Relaxed structures: amorphous Zr52Nb22Cu16N10

A learned potential made each cell by melting and quenching, and DFT then relaxed it at 0 K.

A cell of the glass, with its volume free (16 Cu, 10 N, 22 Nb and 52 Zr atoms), relaxed in r2SCAN:
100
Lattice="12.2846 0 0 0 12.2846 0 0 0 12.2846" pbc="T T T"
Nb 5.055 7.869 0.075
Cu 5.283 0.237 0.171
Zr 7.261 2.289 0.157
Zr 1.891 7.366 0.426
Zr 3.251 10.28 0.397
Zr 4.525 3.14 0.619
Cu 9.873 11.61 0.589
Nb 0.334 12.102 0.576
Zr 10.39 2.523 0.73
Zr 11.543 9.066 0.813
Zr 8.381 9.301 0.821
N 6.394 4.254 0.913
Zr 8.394 5.128 1.199
Zr 2.862 0.772 1.316
Zr 4.95 5.789 1.628
N 8.629 2.855 1.999
Nb 11.691 5.193 2.026
Nb 2 5.249 2.136
Nb 5.994 10.578 2.099
Cu 10.986 0.466 2.478
Zr 8.286 0.619 2.512
Zr 0.433 2.388 2.772
Zr 9.936 7.239 2.791
Nb 5.203 1.114 2.989
Zr 6.731 3.464 3.042
Zr 3.885 8.49 3.048
Nb 10.265 10.197 3.003
Cu 3.429 11.182 3.038
Nb 3.348 3.443 3.112
Zr 7.033 7.716 3.065
Zr 0.854 10.913 3.143
Zr 0.545 7.664 3.612
N 6.635 11.965 3.699
Zr 9.963 3.291 3.92
N 5.855 9.344 3.917
Cu 5.374 5.778 4.195
Zr 2.553 1.185 4.613
Zr 7.813 10.353 4.656
Zr 1.043 4.426 4.927
Zr 10.392 0.134 4.987
Nb 3.052 6.468 4.969
Cu 9.728 8.453 5.145
Zr 4.958 11.197 5.065
Zr 7.215 1.277 5.189
Zr 7.822 5.401 5.288
Zr 2.379 9.451 5.463
Zr 4.49 3.553 5.607
Zr 10.669 5.963 5.711
Nb 11.816 9.833 5.663
Zr 5.41 8.327 5.837
N 11.291 3.914 5.988
Nb 12.179 2.032 6.139
Nb 0.653 7.283 6.637
Cu 5.58 5.824 6.708
Cu 6.886 3.298 6.805
Cu 9.399 10.381 6.86
Zr 1.761 11.985 6.88
N 9.025 5.761 7.155
Zr 4.979 1.023 7.419
Zr 8.152 7.902 7.404
Zr 9.697 3.544 7.523
Zr 8.437 0.531 7.61
Cu 3.075 8.146 7.629
Nb 3.031 5.668 7.658
Nb 6.605 10.438 7.726
Cu 10.782 8.62 7.827
Zr 0.247 4.675 7.896
Zr 2.241 2.485 8.033
Zr 11.32 12.068 8.092
Zr 4.043 10.596 8.444
N 3.248 0.447 8.537
Zr 0.812 9.662 8.52
Nb 4.811 4.025 8.556
Nb 7.449 5.305 8.554
Nb 10.306 6.282 8.873
Zr 5.497 7.493 9.026
N 7.246 8.946 9.238
Nb 6.975 2.667 9.342
N 10.941 4.235 9.36
Nb 0.954 7.165 9.609
Zr 9.057 10.114 9.687
Cu 6.568 0.076 9.831
Zr 11.878 2.301 9.82
Zr 1.773 12.177 10.101
N 1.805 2.065 10.195
Zr 4.095 1.697 10.332
Nb 3.206 8.519 10.312
Zr 9.117 0.903 10.522
Cu 11.047 8.442 10.489
Zr 9.15 4.175 10.665
Zr 3.169 5.376 10.737
Zr 8.053 7.317 10.701
Nb 11.393 11.408 10.791
Zr 6.041 9.948 10.889
Nb 6.229 4.914 11.152
Zr 12.063 5.187 11.217
Cu 1.012 9.642 11.241
Zr 1.557 2.899 12.09
Cu 10.235 6.795 12.221
Cu 7.548 11.727 12.199

A cell of the glass, with its volume free (16 Cu, 10 N, 22 Nb and 52 Zr atoms), relaxed in r2SCAN:
100
Lattice="12.2846 0 0 0 12.2846 0 0 0 12.2846" pbc="T T T"
Zr 4.123 5.547 0.069
Zr 7.994 0.715 0.293
Zr 11.039 0.737 0.349
Zr 1.357 10.805 0.284
Zr 10.296 5.164 0.444
Cu 6.741 5.78 0.378
Zr 9.658 9.938 0.569
Cu 1.269 1.126 0.666
Nb 2.672 3.18 0.785
Nb 5.373 2.78 0.906
Zr 1.062 5.826 0.889
Zr 5.766 8.299 0.9
Nb 7.797 3.742 1.312
Nb 5.763 12.199 1.297
Cu 10.558 7.535 1.467
Zr 3.833 10.381 2.075
Nb 10.041 2.853 2.254
Nb 0.345 3.295 2.273
Cu 11.391 10.83 2.347
Nb 3.374 1.114 2.362
Zr 0.519 8.597 2.429
Nb 7.523 10.048 2.434
Zr 3.317 7.281 2.474
Zr 8.158 7.014 2.591
Cu 1.484 11.69 2.742
Cu 11.871 0.878 2.902
Cu 7.447 1.718 2.868
Zr 5.689 5.302 2.854
Zr 9.237 12.182 3.38
Zr 10.992 5.663 3.527
Zr 2.947 4.05 3.636
Cu 1.251 6.101 3.851
Cu 6.155 11.969 3.931
N 7.871 8.619 4.039
Zr 5.614 9.014 4.135
Cu 2.39 9.652 4.201
Zr 5.455 2.296 4.341
Zr 10.041 9.107 4.329
Cu 1.345 1.573 4.404
Zr 8.197 4.124 4.401
Zr 0.169 11.123 4.925
Zr 3.365 12.155 4.865
Zr 10.69 2.051 5.152
Zr 3.466 7.58 5.318
Nb 0.402 3.8 5.407
Nb 7.736 10.394 5.387
Zr 5.478 4.983 5.597
Zr 7.683 7.197 5.72
Zr 0.395 8.006 5.72
Nb 7.882 1.307 5.852
N 6.818 3.179 5.876
N 11.299 9.679 6.117
Zr 3.143 2.656 6.544
Zr 10.31 5.259 6.507
Zr 2.123 5.49 6.634
Zr 5.568 11.83 6.737
Zr 10.018 11.594 6.791
Nb 2.668 10.349 6.899
Nb 0.751 0.704 7.049
N 7.787 11.792 7.051
Zr 5.222 8.638 7.405
Nb 7.95 4.067 7.537
Zr 10.084 8.232 7.454
Nb 5.708 2.619 7.654
Zr 4.771 5.601 8.125
Nb 2.204 8.083 8.078
Nb 0.96 3.344 8.18
Nb 12.243 6.291 8.248
Zr 12.208 10.254 8.234
N 11.456 0.116 8.348
Zr 7.742 9.928 8.325
Zr 10.671 2.242 8.378
N 1.801 11.615 8.432
Nb 3.514 0.58 8.542
N 9.945 10.155 8.5
Nb 7.516 6.826 8.571
Zr 7.419 0.74 8.857
Cu 5.017 10.722 9.27
Zr 9.956 5.411 9.549
Nb 2.423 10.155 9.906
Zr 0.733 0.603 10.027
Zr 9.958 11.87 9.971
Zr 3.444 3.311 10.052
Zr 2.188 6.098 10.121
N 4.413 5.445 10.204
Cu 9.693 9.104 10.172
Zr 6.532 4.566 10.308
Zr 5.126 7.687 10.317
N 11.052 1.645 10.637
Cu 5.823 1.875 10.671
Zr 9.169 2.692 10.905
Cu 11.769 10.343 11.03
Zr 0.124 3.538 11.056
Zr 11.882 7.673 11.116
Zr 6.929 10.454 11.189
Zr 3.724 0.447 11.527
Zr 8.282 7.441 11.492
N 2.123 4.54 11.624
Cu 4.321 10.159 11.711
Nb 2.518 8.198 12.193

A cell of the glass, with its volume free (16 Cu, 10 N, 22 Nb and 52 Zr atoms), relaxed in r2SCAN:
100
Lattice="12.2774 0 0 0 12.2774 0 0 0 12.2774" pbc="T T T"
N 2.012 5.967 0.402
Zr 7.855 2.891 0.714
Zr 2.029 8.383 0.715
Zr 2.291 3.787 0.79
Zr 12.156 5.973 0.762
Zr 9.532 0.373 1.104
Zr 12.124 11.095 1.269
Zr 6.928 10.606 1.548
Zr 11.381 3.085 1.618
Cu 2.426 11.331 1.731
Zr 5.027 0.894 1.826
Nb 8.042 7.855 1.897
Nb 4.942 8.075 1.873
Zr 5.382 4.658 2.122
Zr 9.303 5.3 2.176
Cu 1.348 1.347 2.272
N 0.785 7.354 2.345
Zr 11.145 8.484 2.309
Zr 2.548 6.047 2.677
Cu 7.46 0.738 2.78
Cu 9.281 2.418 2.908
Cu 3.5 2.825 3.008
Nb 4.261 10.219 3.109
N 9.266 8.707 3.408
Nb 1.76 8.828 3.599
Cu 7.275 3.357 3.655
Nb 11.412 1.102 3.829
Zr 9.559 10.73 3.833
Nb 12.048 6.179 3.874
Nb 7.084 8.891 3.977
Zr 1.226 3.672 4.214
Nb 0.385 11.022 4.196
Zr 7 5.968 4.327
Zr 2.856 0.287 4.355
Zr 4.432 7.579 4.731
Zr 9.592 7.196 4.927
Zr 6.153 11.277 4.898
Zr 5.499 1.875 4.974
Zr 10.165 3.861 5.005
Zr 8.506 1.14 5.167
Zr 4.311 4.475 5.244
Cu 1.96 6.616 5.443
N 10.578 1.677 5.765
Zr 12.204 8.628 5.887
Nb 7.359 3.59 6.446
Zr 3.024 9.524 6.412
Zr 0.268 2.222 6.469
Zr 10.918 11.8 6.457
Nb 11.759 5.587 6.599
Zr 7.003 8.531 6.626
Cu 8.297 10.893 6.655
Cu 1.461 11.809 6.738
Cu 4.506 11.86 6.901
Zr 3.103 1.796 7.154
Nb 6.385 5.765 7.178
Cu 3.86 6.872 7.223
Zr 2.147 4.817 7.484
Zr 6.862 0.939 7.803
Zr 9.729 2.276 7.752
Cu 1.536 7.485 7.847
Nb 9.298 5.264 7.989
Nb 5.096 3.357 8.18
N 1.438 2.778 8.29
Zr 9.709 8.979 8.459
Cu 5.315 8.155 8.588
Zr 0.376 10.058 8.561
Nb 3.066 11.052 8.903
Zr 11.929 3.913 9.063
Zr 9.391 11.852 9.075
Zr 6.362 10.472 9.236
Zr 0.575 0.95 9.304
Zr 11.543 6.933 9.283
N 9.739 3.738 9.433
N 8.328 1.428 9.452
Zr 7.732 6.978 9.501
Zr 4.79 5.593 9.592
Zr 4.441 0.853 9.732
Nb 7.567 3.427 9.746
Nb 2.698 3.279 9.918
Zr 3.104 8.419 10.046
Nb 1.624 5.838 10.558
Nb 9.976 1.961 10.79
Cu 11.211 11.563 10.965
Zr 7.073 0.482 11.168
Nb 12.02 8.936 11.166
Nb 1.478 10.886 11.192
Nb 9.814 4.685 11.352
Cu 0.262 3.363 11.453
Zr 6.248 8.36 11.541
Zr 8.897 10.151 11.537
N 6.631 10.502 11.526
Zr 5.116 3.043 11.712
Zr 9.684 7.403 11.827
N 4.813 0.773 11.92
Zr 4.45 10.741 11.986
Zr 2.577 1.038 12.079
Nb 7.19 5.506 12.079
N 4.101 8.435 12.086
Cu 12.182 1.107 12.235
Zr 4.066 6.184 12.151

A cell of the glass, with its volume free (16 Cu, 10 N, 22 Nb and 52 Zr atoms), relaxed in r2SCAN:
100
Lattice="12.2683 0 0 0 12.2683 0 0 0 12.2683" pbc="T T T"
Zr 11.219 1.744 0.424
Zr 1.465 3.713 0.448
Zr 10.976 4.998 0.471
Zr 10.775 10.965 0.488
Nb 4.882 11.764 0.484
Zr 6.208 2.366 0.555
Nb 1.443 10.228 0.584
Zr 6.233 7.714 0.782
Nb 1.996 0.569 0.904
Cu 8.168 9.646 1.017
Cu 4.113 9.386 1.056
Zr 2.354 6.98 1.357
N 6.515 0.227 1.535
Cu 8.926 3.494 1.584
Zr 9.579 7.535 1.598
Cu 3.685 2.874 1.716
Zr 4.844 5.231 2.111
Cu 7.58 5.347 2.334
Zr 8.51 0.777 2.405
Cu 12.194 9.171 2.403
Nb 0.049 11.987 2.589
Nb 11.606 3.4 2.685
Zr 6.507 10.542 2.848
Zr 12.081 6.615 2.996
Zr 4.896 0.905 3.062
Zr 2.875 10.738 3.143
Cu 6.596 2.986 3.17
Zr 9.823 10.307 3.265
Cu 9.761 5.523 3.394
Zr 1.772 2.056 3.642
Zr 2.234 5.073 3.635
Zr 4.472 7.977 3.617
Nb 7.453 7.655 3.758
Cu 1.738 8.213 3.84
N 8.137 11.483 3.98
Cu 4.255 3.256 4.25
Zr 8.961 3.196 4.318
N 6.148 9.216 4.568
Zr 6.141 5.152 4.705
Zr 11.334 1.101 4.762
Nb 10.124 7.879 4.985
Zr 12.246 10.073 5.146
Zr 11.859 4.309 5.178
Zr 7.413 0.722 5.355
Nb 4.696 10.54 5.357
Nb 2.005 12.208 5.524
Cu 4.327 0.997 5.643
Cu 3.801 5.972 5.704
Zr 7.988 10.035 5.733
N 8.104 7.826 5.81
Nb 8.556 5.713 5.854
Nb 2.835 8.808 6.138
Zr 0.942 6.851 6.204
N 0.041 12.032 6.236
Nb 2.44 3.665 6.413
Zr 5.834 7.877 6.416
Cu 7.616 3.404 6.604
Zr 5.165 3.057 6.916
Cu 10.698 6.068 7.15
N 8.059 11.819 7.16
Zr 10.217 3.099 7.319
Zr 10.354 11.884 7.278
Cu 6.282 5.42 7.508
Zr 0.493 1.658 7.571
Zr 5.875 11.411 7.647
Zr 10.897 8.799 7.895
Zr 1.218 10.966 7.933
Zr 8.373 7.7 7.992
Nb 0.615 4.773 8.147
Zr 3.42 0.94 8.348
Zr 3.595 6.005 8.393
Zr 7.805 1.429 8.455
Nb 3.965 9.241 8.476
N 12.022 0.015 8.977
Nb 8.368 4.632 9.009
Nb 8.446 10.651 9.01
Zr 1.256 8.135 9.13
N 9.441 2.808 9.315
Nb 2.412 3.424 9.511
Nb 10.403 0.981 9.836
Zr 5.662 3.541 9.799
Zr 10.744 6.263 9.783
N 8.477 6.541 9.934
Zr 6.174 6.962 9.852
Nb 11.522 3.495 10.106
N 11.377 8.297 10.066
Zr 11.558 10.484 10.184
Nb 5.736 0.374 10.287
Nb 1.026 0.982 10.46
Zr 3.001 11.002 10.557
Cu 1.415 5.728 10.733
Zr 6.068 9.811 10.702
Zr 9.089 8.472 10.949
Zr 3.519 7.947 11.121
Zr 8.59 2.695 11.301
Nb 3.622 1.845 11.401
Zr 4.296 5.021 11.615
Zr 7.9 5.493 11.831
Zr 7.963 11.948 11.929
Zr 12.169 7.915 12.056

A cell of the glass, with its volume free (16 Cu, 10 N, 22 Nb and 52 Zr atoms), relaxed in r2SCAN:
100
Lattice="12.2908 0 0 0 12.2908 0 0 0 12.2908" pbc="T T T"
N 8.629 1.45 0.164
Zr 1.446 2.991 0.302
Zr 8.372 3.722 0.396
N 7.914 5.946 0.393
Zr 7.531 8.137 0.397
Nb 11.988 11.195 0.744
Zr 10.702 1.725 1.012
Nb 9.996 6.097 1.111
N 10.359 3.944 1.216
Nb 3.254 5.097 1.365
Cu 9.662 9.306 1.73
Zr 4.754 0.284 1.806
Nb 2.408 7.45 1.816
Cu 7.414 10.842 1.811
Cu 5.07 6.647 2.004
Nb 1.328 0.66 2.085
Zr 7.784 1.186 2.217
Zr 5.662 3.415 2.165
Zr 12.088 8.497 2.226
Zr 5.313 9.326 2.237
Zr 12.205 4.387 2.267
Zr 2.575 10.284 2.303
N 6.812 7.857 2.401
Zr 7.455 5.905 2.681
Zr 9.975 11.588 3.106
Zr 9.318 3.911 3.42
N 4.509 10.966 3.405
Zr 2.754 2.939 3.451
Nb 10.504 6.749 3.612
Zr 7.978 8.812 3.873
Cu 3.769 7.536 3.99
Nb 0.5 11.304 4.134
Zr 12.132 1.865 4.238
Nb 6.45 11.561 4.161
N 0.877 3.822 4.333
Zr 1.49 5.965 4.284
Nb 4.39 5.059 4.368
Zr 3.355 0.005 4.647
Nb 5.787 1.943 4.67
Nb 1.46 9.123 4.857
Zr 10.711 9.351 5.138
Zr 4.601 9.566 5.3
Zr 11.311 4.359 5.508
Cu 10.673 0.036 5.61
Zr 8.712 1.829 5.557
Cu 8.611 11.065 5.565
N 9.123 4.142 5.752
Nb 5.827 6.918 5.903
Zr 6.903 4.218 5.984
Zr 9.079 6.456 5.984
Cu 11.921 7.03 6.043
Cu 1.554 0.937 6.188
Zr 1.739 3.529 6.41
Nb 2.592 7.473 6.519
Zr 5.944 11.939 6.816
Nb 4.204 1.97 6.864
Zr 7.343 9.046 6.978
Cu 0.231 9.034 7.269
Zr 3.972 5.129 7.443
Zr 2.93 10.728 7.427
Zr 0.002 11.655 7.429
Cu 9.997 9.764 7.612
Zr 9.137 0.029 7.895
Nb 11.737 2.216 8.014
Zr 9.497 3.904 7.99
Nb 7.054 1.961 8.083
Zr 0.517 5.583 8.247
Zr 6.979 6.129 8.475
N 2.65 6.619 8.53
Zr 4.582 7.968 8.607
Nb 2.182 1.536 8.748
Nb 10.768 7.629 8.809
Cu 5.752 10.234 8.989
Zr 5.225 3.401 9.386
Zr 1.53 8.312 9.381
Zr 4.654 0.316 9.599
Cu 1.51 11.205 9.656
Zr 8.203 9.115 9.826
Cu 7.401 11.877 9.762
Cu 1.374 3.61 9.896
Zr 11.158 10.736 10.027
Cu 7.779 3.766 10.057
Cu 3.574 10.048 10.132
Zr 9.61 1.597 10.398
Zr 3.025 5.629 10.47
Zr 9.044 6.147 10.702
Nb 0.248 1.109 10.767
Zr 11.224 4.025 11.239
N 10.902 0.071 11.544
Zr 6.635 1.412 11.601
Nb 10.605 8.507 11.553
Zr 5.945 5.474 11.69
Zr 3.88 2.541 11.754
Nb 5.747 10.732 11.82
N 4.685 0.389 11.869
Zr 4.078 8.171 11.937
Zr 2.633 11.89 11.92
Zr 0.521 6.447 11.987
Nb 1.135 9.218 11.989
Zr 8.97 11.397 12.158

A cell of the glass, with its volume free (16 Cu, 10 N, 22 Nb and 52 Zr atoms), relaxed in r2SCAN:
100
Lattice="12.2878 0 0 0 12.2878 0 0 0 12.2878" pbc="T T T"
N 2.997 10.838 0.08
N 10.792 2.343 0.23
Zr 9.214 8.628 0.162
Nb 9.362 5.719 0.401
Nb 6.782 7.028 0.514
Zr 12.168 6.902 0.622
Zr 6.051 1.739 0.844
Nb 11.693 9.828 0.796
Zr 3.19 3.626 0.896
Zr 2.355 8.951 0.981
Zr 7.792 11.436 0.957
Zr 12.266 3.858 1.403
Zr 9.138 3.158 1.493
Zr 10.863 0.631 1.706
Zr 6.319 4.453 1.744
Zr 4.546 10.91 1.684
Zr 1.395 11.729 1.752
Cu 3.663 1.18 2.191
Zr 4.703 6.836 2.223
Cu 10.603 7.798 2.519
Nb 6.792 9.128 2.564
N 1.923 3.87 2.749
N 11.673 11.012 2.678
Zr 1.899 6.087 2.76
Cu 8.439 0.923 2.872
N 2.522 10.236 2.899
Zr 8.064 6.713 3.052
Nb 10.656 5.26 3.196
Zr 9.581 10.248 3.202
Nb 1.294 1.863 3.266
Cu 6.576 2.408 3.561
Zr 0.471 9.329 3.682
Zr 3.846 3.617 3.977
Nb 10.809 2.6 4.076
Zr 3.592 8.773 4.053
Zr 6.352 11.412 4.163
Cu 4.586 1.023 4.309
Cu 5.992 5.285 4.389
Nb 0.798 4.149 4.626
Zr 11.768 12.124 4.616
Zr 2.539 11.541 4.752
Zr 8.326 3.954 5.038
Zr 9.851 7.391 5.206
Nb 0.667 6.688 5.261
Zr 6.075 7.92 5.26
Zr 8.848 0.747 5.464
Nb 3.525 6.199 5.513
N 0.702 10.569 5.604
Cu 6.354 1.782 5.862
Cu 10.783 4.837 5.878
Cu 1.077 1.841 6.011
Zr 8.185 9.995 5.969
Nb 11.066 9.698 6.331
Zr 1.856 8.96 6.722
Zr 3.781 1.445 6.825
Zr 5.422 4.18 6.767
Nb 4.378 10.09 6.839
Nb 2.596 4.101 6.901
Nb 7.41 6.399 6.91
Zr 10.842 2.225 7.299
Zr 0.701 11.665 7.579
Zr 11.694 7.151 7.693
Zr 6.358 11.884 7.659
Nb 0.025 4.405 7.884
Cu 1.959 6.428 7.947
Nb 9.137 8.304 8.055
Cu 6.537 8.959 8.058
Zr 9.645 11.844 8.144
Zr 9.205 4.99 8.301
Zr 4.557 7.273 8.326
Zr 7.592 2.175 8.398
Zr 1.618 2.088 8.914
Nb 3.418 11.975 8.851
Cu 6.216 4.97 9.044
Cu 3.582 4.943 9.188
N 7.839 0.191 9.336
Cu 11.612 0.598 9.576
Nb 11.095 9.639 9.589
Zr 4.713 2.656 10.023
Zr 1.559 8.207 10.028
Zr 7.971 10.316 10.071
Zr 7.603 6.997 10.193
N 9.289 8.481 10.232
Zr 10.775 6.799 10.322
Zr 4.308 10.061 10.399
Zr 1.254 4.7 10.492
N 9.116 5.319 10.553
Nb 6.13 0.194 10.658
Zr 10.619 3.614 10.712
Zr 1.331 11.055 10.867
Zr 9.068 1.111 11.087
Zr 7.48 3.886 11.171
Nb 4.986 5.435 11.337
Nb 10.575 11.375 11.517
Cu 4.556 7.917 11.698
Zr 3.463 0.546 11.782
Zr 0.474 1.644 11.78
N 5.333 3.564 12.125
Nb 2.567 6.298 12.129
Cu 6.374 9.522 12.093
